Relaxed structures: Pm-3m CsPbF3(100) on 4H SiC(10-10)

4 cells of CsPbF3(100) on 3 of SiC(10-10), with [001] along [1-210]; the film is strained by +4.8% and −4.0% in the plane and +0.1% along its normal. The learned potential PET-MAD placed the film on the substrate, for up to three pairs of terminations. DFT then relaxed up to 6 Å on each side of the interface, with the rest of the substrate held and the rest of the film rigid, and the same atoms of each slab alone.

The interface (84 C, 16 Cs, 48 F, 16 Pb and 84 Si atoms), relaxed in r2SCAN+rVV10:
248
Lattice="9.2219 0 0 0 10.0628 0 0 0 50.4" pbc="T T F"
C 1.535 0.694 6.974
C 4.609 0.694 6.974
C 7.683 0.694 6.974
Si 1.536 2.399 7.035
Si 4.61 2.399 7.035
Si 7.684 2.399 7.035
C 3.072 3.258 7.592
C 6.146 3.258 7.592
C 9.22 3.258 7.592
Si 3.072 9.985 7.583
Si 6.146 9.985 7.583
Si 9.22 9.985 7.583
C 3.071 8.194 7.82
C 6.146 8.194 7.82
C 9.22 8.194 7.82
Si 3.072 5.066 7.889
Si 6.146 5.066 7.889
Si 9.22 5.066 7.889
C 1.536 5.689 8.626
C 4.61 5.689 8.626
C 7.684 5.689 8.626
Si 1.535 7.62 8.554
Si 4.609 7.62 8.554
Si 7.683 7.62 8.554
C 3.073 0.627 9.5
C 6.147 0.627 9.5
C 9.221 0.627 9.5
Si 0 2.467 9.535
Si 3.074 2.467 9.535
Si 6.148 2.467 9.535
Si 1.536 0.002 10.371
Si 4.61 0.002 10.371
Si 7.684 0.002 10.371
C 1.536 3.169 10.359
C 4.61 3.169 10.359
C 7.684 3.169 10.359
Si 1.537 5.047 10.431
Si 4.611 5.047 10.431
Si 7.685 5.047 10.431
C 1.536 8.179 10.408
C 4.61 8.179 10.408
C 7.684 8.179 10.408
C -0.001 5.664 11.276
C 3.073 5.664 11.276
C 6.147 5.664 11.276
Si 0 7.579 11.269
Si 3.074 7.579 11.269
Si 6.148 7.579 11.269
C 1.537 0.625 12.165
C 4.611 0.625 12.165
C 7.685 0.625 12.165
Si 1.537 2.516 12.165
Si 4.611 2.516 12.165
Si 7.685 2.516 12.165
Si 0 0.001 13.052
Si 3.074 0.001 13.052
Si 6.148 0.001 13.052
C 0 3.147 13.052
C 3.074 3.147 13.052
C 6.148 3.147 13.052
Si 0 5.033 13.052
Si 3.074 5.033 13.052
Si 6.148 5.033 13.052
C 0 8.178 13.052
C 3.074 8.178 13.052
C 6.148 8.178 13.052
C 1.537 5.656 13.94
C 4.611 5.656 13.94
C 7.685 5.656 13.94
Si 1.537 7.548 13.94
Si 4.611 7.548 13.94
Si 7.685 7.548 13.94
C 0 0.625 14.827
C 3.074 0.625 14.827
C 6.148 0.625 14.827
Si 0 2.516 14.827
Si 3.074 2.516 14.827
Si 6.148 2.516 14.827
Si 1.537 0.001 15.714
Si 4.611 0.001 15.714
Si 7.685 0.001 15.714
C 1.537 3.147 15.714
C 4.611 3.147 15.714
C 7.685 3.147 15.714
Si 1.537 5.033 15.714
Si 4.611 5.033 15.714
Si 7.685 5.033 15.714
C 1.537 8.178 15.714
C 4.611 8.178 15.714
C 7.685 8.178 15.714
C 0 5.656 16.602
C 3.074 5.656 16.602
C 6.148 5.656 16.602
Si 0 7.548 16.602
Si 3.074 7.548 16.602
Si 6.148 7.548 16.602
C 1.537 0.625 17.489
C 4.611 0.625 17.489
C 7.685 0.625 17.489
Si 1.537 2.516 17.489
Si 4.611 2.516 17.489
Si 7.685 2.516 17.489
Si 0 0.001 18.377
Si 3.074 0.001 18.377
Si 6.148 0.001 18.377
C 0 3.147 18.377
C 3.074 3.147 18.377
C 6.148 3.147 18.377
Si 0 5.033 18.377
Si 3.074 5.033 18.377
Si 6.148 5.033 18.377
C 0 8.178 18.377
C 3.074 8.178 18.377
C 6.148 8.178 18.377
C 1.537 5.656 19.264
C 4.611 5.656 19.264
C 7.685 5.656 19.264
Si 1.537 7.548 19.264
Si 4.611 7.548 19.264
Si 7.685 7.548 19.264
C -0.001 0.635 20.159
C 3.074 0.634 20.154
C 6.148 0.636 20.159
Si 0.001 2.542 20.164
Si 3.073 2.541 20.155
Si 6.148 2.543 20.163
Si 1.542 0.001 21.015
Si 4.606 0 21.015
C 1.537 3.153 21.026
C 4.611 3.151 21.024
C 1.537 8.185 21.044
C 4.609 8.184 21.044
Si 7.684 10.061 20.998
C 7.686 3.144 21.055
Si 1.545 5.04 21.062
Si 4.604 5.038 21.061
Si 7.684 5.034 21.057
C 7.686 8.185 21.052
C 6.148 5.645 21.94
C 9.221 5.643 21.94
Si 0.004 7.505 21.91
Si 3.073 7.51 21.923
Si 6.144 7.507 21.909
C 3.075 5.644 21.962
C 1.55 0.651 22.818
C 4.596 0.651 22.819
Si 1.562 2.599 22.837
Si 4.588 2.599 22.834
C 7.685 0.654 22.863
Si 7.684 2.597 22.883
Si 0.021 9.963 23.46
Si 6.125 9.964 23.459
C 3.076 3.148 23.682
C 0.02 3.161 23.707
C 6.127 3.162 23.707
C 0 8.187 23.733
C 3.073 8.207 23.693
C 6.148 8.187 23.733
Si 3.072 10.045 23.652
Si 6.16 5.034 23.8
Si 9.21 5.033 23.801
Si 3.074 4.991 23.86
Si 1.561 7.504 24.521
Si 4.586 7.505 24.52
C 1.525 5.713 24.584
C 4.623 5.714 24.584
C 7.685 5.697 24.585
Si 7.685 7.473 24.569
F 3.066 0.433 25.216
Pb 0.449 1.819 25.641
Pb 5.668 1.831 25.643
F 1.527 8.118 26.047
F 4.619 8.122 26.045
F 7.684 8.183 26.046
F 7.677 2.32 26.544
Pb 0.813 5.553 26.956
Pb 5.343 5.569 26.957
F 1.2 3.237 27.065
F 4.96 3.26 27.088
F 3.076 5.633 27.481
F 0.645 1.09 29.001
F 5.47 1.084 29.002
F 0.788 6.87 29.016
F 5.343 6.873 29.022
Cs 3.068 8.742 29.015
Cs 7.678 8.82 29.154
Cs 3.066 3.249 29.339
Cs 7.675 3.231 29.271
Pb 0.764 1.072 31.375
F 3.075 1.072 31.378
Pb 5.375 1.072 31.375
F 7.686 1.072 31.378
F 0.749 3.587 31.374
F 5.36 3.587 31.374
Pb 0.764 6.104 31.375
F 3.075 6.103 31.378
Pb 5.375 6.104 31.375
F 7.686 6.103 31.378
F 0.749 8.618 31.374
F 5.36 8.618 31.374
F 0.758 1.072 33.778
F 5.369 1.072 33.778
Cs 3.063 3.588 33.778
Cs 7.674 3.588 33.778
F 0.758 6.103 33.778
F 5.369 6.103 33.778
Cs 3.063 8.619 33.778
Cs 7.674 8.619 33.778
Pb 0.764 1.072 36.179
F 3.075 1.072 36.181
Pb 5.375 1.072 36.179
F 7.686 1.072 36.181
F 0.749 3.587 36.178
F 5.36 3.587 36.178
Pb 0.764 6.104 36.179
F 3.075 6.103 36.181
Pb 5.375 6.104 36.179
F 7.686 6.103 36.181
F 0.749 8.618 36.178
F 5.36 8.618 36.178
F 0.758 1.072 38.581
F 5.369 1.072 38.581
Cs 3.063 3.588 38.581
Cs 7.674 3.588 38.581
F 0.758 6.103 38.581
F 5.369 6.103 38.581
Cs 3.063 8.619 38.581
Cs 7.674 8.619 38.581
F 0.767 3.916 40.818
F 5.378 3.916 40.818
F 0.767 8.947 40.818
F 5.378 8.947 40.818
F 3.074 0.698 40.87
F 7.685 0.698 40.87
F 3.074 5.729 40.87
F 7.685 5.729 40.87
Pb 0.766 1.161 40.991
Pb 5.377 1.161 40.991
Pb 0.766 6.193 40.991
Pb 5.377 6.193 40.991
Cs 3.082 3.742 43.064
Cs 7.693 3.742 43.064
Cs 3.082 8.773 43.064
Cs 7.693 8.773 43.064
F 0.778 0.561 43.285
F 5.389 0.561 43.285
F 0.778 5.592 43.285
F 5.389 5.592 43.285

The strained slab of Pm-3m CsPbF3(100) alone (16 Cs, 48 F and 16 Pb atoms), relaxed in r2SCAN+rVV10:
80
Lattice="9.2219 0 0 0 10.0628 0 0 0 30.24" pbc="T T F"
Pb 0.74 1.188 6.823
Pb 5.352 1.188 6.822
Pb 0.74 6.22 6.823
Pb 5.352 6.219 6.822
F 0.742 3.408 7.221
F 5.353 3.409 7.222
F 0.743 8.439 7.221
F 5.353 8.44 7.222
F 3.048 1.226 7.334
F 7.659 1.226 7.334
F 3.047 6.257 7.334
F 7.66 6.257 7.333
F 0.744 0.98 9.023
F 5.354 0.979 9.022
F 0.744 6.011 9.024
F 5.354 6.011 9.022
Cs 3.052 3.695 9.184
Cs 7.663 3.695 9.184
Cs 3.052 8.726 9.184
Cs 7.663 8.726 9.184
Pb 0.756 1.153 11.508
F 3.068 1.152 11.51
Pb 5.367 1.153 11.508
F 7.678 1.152 11.51
F 0.742 3.668 11.507
F 5.353 3.668 11.507
Pb 0.756 6.184 11.508
F 3.068 6.184 11.51
Pb 5.367 6.184 11.508
F 7.678 6.184 11.51
F 0.742 8.699 11.507
F 5.353 8.699 11.507
F 0.75 1.153 13.91
F 5.361 1.153 13.91
Cs 3.055 3.668 13.91
Cs 7.666 3.668 13.91
F 0.75 6.184 13.91
F 5.361 6.184 13.91
Cs 3.055 8.7 13.91
Cs 7.666 8.7 13.91
Pb 0.756 1.153 16.312
F 3.068 1.152 16.314
Pb 5.367 1.153 16.312
F 7.678 1.152 16.314
F 0.742 3.668 16.311
F 5.353 3.668 16.311
Pb 0.756 6.184 16.312
F 3.068 6.184 16.314
Pb 5.367 6.184 16.312
F 7.678 6.184 16.314
F 0.742 8.699 16.311
F 5.353 8.699 16.311
F 0.75 1.153 18.714
F 5.361 1.153 18.714
Cs 3.055 3.668 18.714
Cs 7.666 3.668 18.714
F 0.75 6.184 18.714
F 5.361 6.184 18.714
Cs 3.055 8.7 18.714
Cs 7.666 8.7 18.714
F 3.067 0.778 21.003
F 7.677 0.778 21.003
F 0.759 3.996 20.951
F 5.37 3.996 20.951
F 3.067 5.81 21.003
F 7.677 5.81 21.003
F 0.759 9.028 20.951
F 5.37 9.028 20.951
Pb 0.758 1.242 21.124
Pb 5.369 1.242 21.124
Pb 0.758 6.273 21.124
Pb 5.369 6.273 21.124
Cs 3.074 3.822 23.196
Cs 7.685 3.822 23.196
Cs 3.074 8.854 23.196
Cs 7.685 8.854 23.196
F 0.771 0.641 23.418
F 5.382 0.641 23.418
F 0.771 5.673 23.418
F 5.382 5.673 23.418

The interface (84 C, 16 Cs, 48 F, 16 Pb and 84 Si atoms), relaxed in r2SCAN+rVV10:
248
Lattice="9.2219 0 0 0 10.0628 0 0 0 51.2" pbc="T T F"
C 1.535 0.694 6.899
C 4.609 0.694 6.899
C 7.683 0.694 6.899
Si 1.536 2.399 6.961
Si 4.61 2.399 6.961
Si 7.684 2.399 6.961
C 3.072 3.258 7.518
C 6.146 3.258 7.518
C 9.22 3.258 7.518
Si 3.072 9.985 7.508
Si 6.146 9.985 7.508
Si 9.22 9.985 7.508
C 3.071 8.194 7.745
C 6.146 8.194 7.745
C 9.22 8.194 7.745
Si 3.072 5.066 7.814
Si 6.146 5.066 7.814
Si 9.22 5.066 7.814
Si 1.535 7.62 8.48
Si 4.609 7.62 8.48
Si 7.683 7.62 8.48
C 1.536 5.689 8.552
C 4.61 5.689 8.552
C 7.684 5.689 8.552
C 3.073 0.627 9.426
C 6.147 0.627 9.426
C 9.221 0.627 9.426
Si 0 2.467 9.461
Si 3.074 2.467 9.461
Si 6.148 2.467 9.461
Si 1.536 0.002 10.297
Si 4.61 0.002 10.297
Si 7.684 0.002 10.297
C 1.536 3.169 10.284
C 4.61 3.169 10.284
C 7.684 3.169 10.284
C 1.536 8.179 10.333
C 4.61 8.179 10.333
C 7.684 8.179 10.333
Si 1.537 5.047 10.357
Si 4.611 5.047 10.357
Si 7.685 5.047 10.357
C -0.001 5.664 11.201
C 3.073 5.664 11.201
C 6.147 5.664 11.201
Si 0 7.579 11.195
Si 3.074 7.579 11.195
Si 6.148 7.579 11.195
C 1.537 0.625 12.091
C 4.611 0.625 12.091
C 7.685 0.625 12.091
Si 1.537 2.516 12.091
Si 4.611 2.516 12.091
Si 7.685 2.516 12.091
Si 0 0.001 12.978
Si 3.074 0.001 12.978
Si 6.148 0.001 12.978
C 0 3.147 12.978
C 3.074 3.147 12.978
C 6.148 3.147 12.978
Si 0 5.033 12.978
Si 3.074 5.033 12.978
Si 6.148 5.033 12.978
C 0 8.178 12.978
C 3.074 8.178 12.978
C 6.148 8.178 12.978
C 1.537 5.656 13.865
C 4.611 5.656 13.865
C 7.685 5.656 13.865
Si 1.537 7.548 13.865
Si 4.611 7.548 13.865
Si 7.685 7.548 13.865
C 0 0.625 14.753
C 3.074 0.625 14.753
C 6.148 0.625 14.753
Si 0 2.516 14.753
Si 3.074 2.516 14.753
Si 6.148 2.516 14.753
Si 1.537 0.001 15.64
Si 4.611 0.001 15.64
Si 7.685 0.001 15.64
C 1.537 3.147 15.64
C 4.611 3.147 15.64
C 7.685 3.147 15.64
Si 1.537 5.033 15.64
Si 4.611 5.033 15.64
Si 7.685 5.033 15.64
C 1.537 8.178 15.64
C 4.611 8.178 15.64
C 7.685 8.178 15.64
C 0 5.656 16.527
C 3.074 5.656 16.527
C 6.148 5.656 16.527
Si 0 7.548 16.527
Si 3.074 7.548 16.527
Si 6.148 7.548 16.527
C 1.537 0.625 17.415
C 4.611 0.625 17.415
C 7.685 0.625 17.415
Si 1.537 2.516 17.415
Si 4.611 2.516 17.415
Si 7.685 2.516 17.415
Si 0 0.001 18.302
Si 3.074 0.001 18.302
Si 6.148 0.001 18.302
C 0 3.147 18.302
C 3.074 3.147 18.302
C 6.148 3.147 18.302
Si 0 5.033 18.302
Si 3.074 5.033 18.302
Si 6.148 5.033 18.302
C 0 8.178 18.302
C 3.074 8.178 18.302
C 6.148 8.178 18.302
C 1.537 5.656 19.189
C 4.611 5.656 19.189
C 7.685 5.656 19.189
Si 1.537 7.548 19.189
Si 4.611 7.548 19.189
Si 7.685 7.548 19.189
C 0.001 0.64 20.076
C 3.071 0.636 20.075
C 6.149 0.634 20.077
Si 3.077 2.546 20.089
Si 6.144 2.546 20.088
Si 9.221 2.551 20.091
Si 4.609 0.002 20.919
Si 7.687 0.001 20.919
Si 1.536 10.062 20.921
C 1.539 3.141 20.96
C 4.614 3.15 20.964
C 7.678 3.148 20.963
Si 1.54 5.029 20.985
Si 4.607 5.037 20.99
Si 7.687 5.034 20.99
C 1.544 8.187 20.988
C 4.606 8.191 20.986
C 7.685 8.187 20.986
Si 0.01 7.515 21.846
Si 6.139 7.508 21.841
C 3.071 5.649 21.87
C 6.149 5.645 21.879
C 0.004 5.653 21.871
Si 3.075 7.51 21.876
C 1.543 0.669 22.726
C 4.605 0.668 22.73
C 7.685 0.678 22.723
Si 1.547 2.589 22.804
Si 4.605 2.59 22.804
Si 7.679 2.596 22.8
Si 0.004 0.017 23.43
Si 6.147 0.012 23.423
Si 3.071 10.037 23.418
C 0.004 3.139 23.594
C 6.141 3.129 23.633
C 3.074 3.16 23.589
C 3.073 8.236 23.724
C 0.014 8.264 23.719
C 6.137 8.259 23.698
Si 0.053 5.003 23.751
Si 3.069 5.032 23.763
Si 6.094 4.995 23.782
Si 7.684 7.425 24.257
C 7.688 5.707 24.433
C 1.541 5.716 24.507
C 4.596 5.715 24.531
Si 1.539 7.479 24.534
Si 4.614 7.486 24.521
F 4.681 8.231 26.009
F 1.491 8.152 26.058
Cs 8.093 2.894 26.54
Cs 3.733 2.87 26.59
F 1.222 4.25 27.755
F 5.933 4.487 27.788
Cs 3.428 6.297 27.846
Cs 8.283 6.321 27.931
Pb 1.262 3.636 29.995
Pb 5.871 3.7 29.99
F 3.562 4.186 29.966
F 8.183 4.175 29.977
Pb 5.851 8.635 30.142
Pb 1.264 8.655 30.148
F 1.245 5.96 30.298
F 5.863 0.77 30.445
F 5.879 5.977 30.384
F 1.25 0.784 30.468
F 3.558 8.586 30.613
F 8.171 8.565 30.552
Cs 3.559 1.068 32.375
Cs 8.17 1.068 32.375
F 1.254 3.584 32.375
F 5.865 3.584 32.375
Cs 3.559 6.1 32.375
Cs 8.17 6.1 32.375
F 1.254 8.615 32.375
F 5.865 8.615 32.375
F 1.245 1.067 34.776
F 5.856 1.067 34.776
Pb 1.26 3.584 34.776
F 3.571 3.583 34.779
Pb 5.87 3.584 34.776
F 8.182 3.583 34.779
F 1.245 6.099 34.776
F 5.856 6.099 34.776
Pb 1.26 8.616 34.776
F 3.571 8.615 34.779
Pb 5.87 8.616 34.776
F 8.182 8.615 34.779
Cs 3.559 1.068 37.179
Cs 8.17 1.068 37.179
F 1.254 3.584 37.179
F 5.865 3.584 37.179
Cs 3.559 6.1 37.179
Cs 8.17 6.1 37.179
F 1.254 8.615 37.179
F 5.865 8.615 37.179
F 1.245 1.067 39.579
F 5.856 1.067 39.579
Pb 1.26 3.584 39.58
F 3.571 3.583 39.583
Pb 5.87 3.584 39.58
F 8.182 3.583 39.583
F 1.245 6.099 39.579
F 5.856 6.099 39.579
Pb 1.26 8.616 39.58
F 3.571 8.615 39.583
Pb 5.87 8.616 39.58
F 8.182 8.615 39.583
Cs 3.555 1.095 41.905
Cs 8.166 1.095 41.905
Cs 3.555 6.127 41.905
Cs 8.166 6.127 41.905
F 1.246 3.409 42.062
F 5.857 3.409 42.062
F 1.246 8.44 42.062
F 5.857 8.44 42.062
F 3.553 3.655 43.749
F 8.164 3.655 43.749
F 3.553 8.687 43.749
F 8.164 8.687 43.749
F 1.245 0.804 43.866
F 5.856 0.804 43.866
F 1.245 5.835 43.866
F 5.856 5.835 43.866
Pb 1.245 3.615 44.263
Pb 5.856 3.615 44.263
Pb 1.245 8.647 44.263
Pb 5.856 8.647 44.263

The strained slab of Pm-3m CsPbF3(100) alone (16 Cs, 48 F and 16 Pb atoms), relaxed in r2SCAN+rVV10:
80
Lattice="9.2219 0 0 0 10.0628 0 0 0 30.24" pbc="T T F"
F 0.943 3.597 6.811
F 6.129 3.608 6.811
F 1.537 8.564 6.821
F 5.511 8.585 6.823
Cs 8.14 1.492 6.93
Cs 8.161 5.886 6.93
Cs 3.536 6.441 6.934
Cs 3.523 0.831 6.96
F 0.855 1.482 9.141
F 6.212 1.487 9.142
F 3.534 2.755 9.072
Pb 1.313 3.699 9.132
Pb 5.756 3.704 9.131
F 8.146 7.765 9.072
Pb 1.146 8.717 9.131
Pb 5.921 8.721 9.13
F 8.145 3.889 9.21
F 1.611 6.507 9.171
F 5.457 6.512 9.17
F 3.535 8.922 9.251
Cs 3.537 1.065 11.558
Cs 8.148 1.065 11.558
F 1.232 3.581 11.558
F 5.843 3.581 11.558
Cs 3.537 6.096 11.558
Cs 8.148 6.096 11.558
F 1.232 8.612 11.558
F 5.843 8.612 11.558
F 1.224 1.064 13.959
F 5.835 1.064 13.959
Pb 1.238 3.581 13.96
F 3.549 3.58 13.962
Pb 5.849 3.581 13.96
F 8.161 3.58 13.962
F 1.224 6.096 13.959
F 5.835 6.096 13.959
Pb 1.238 8.612 13.96
F 3.549 8.612 13.962
Pb 5.849 8.612 13.96
F 8.161 8.612 13.962
Cs 3.537 1.065 16.362
Cs 8.148 1.065 16.362
F 1.232 3.581 16.362
F 5.843 3.581 16.362
Cs 3.537 6.096 16.362
Cs 8.148 6.096 16.362
F 1.232 8.612 16.362
F 5.843 8.612 16.362
F 1.224 1.064 18.762
F 5.835 1.064 18.762
Pb 1.238 3.581 18.763
F 3.549 3.58 18.766
Pb 5.849 3.581 18.763
F 8.161 3.58 18.766
F 1.224 6.096 18.762
F 5.835 6.096 18.762
Pb 1.238 8.612 18.763
F 3.549 8.612 18.766
Pb 5.849 8.612 18.763
F 8.161 8.612 18.766
Cs 3.534 1.092 21.088
Cs 8.145 1.092 21.088
Cs 3.534 6.123 21.088
Cs 8.145 6.123 21.088
F 1.224 3.405 21.245
F 5.835 3.405 21.245
F 1.224 8.437 21.245
F 5.835 8.437 21.245
F 3.532 3.652 22.932
F 8.143 3.652 22.932
F 3.532 8.683 22.932
F 8.143 8.683 22.932
F 1.224 0.8 23.049
F 5.835 0.8 23.049
F 1.224 5.832 23.049
F 5.835 5.832 23.049
Pb 1.224 3.612 23.446
Pb 5.835 3.612 23.446
Pb 1.224 8.643 23.446
Pb 5.835 8.643 23.446
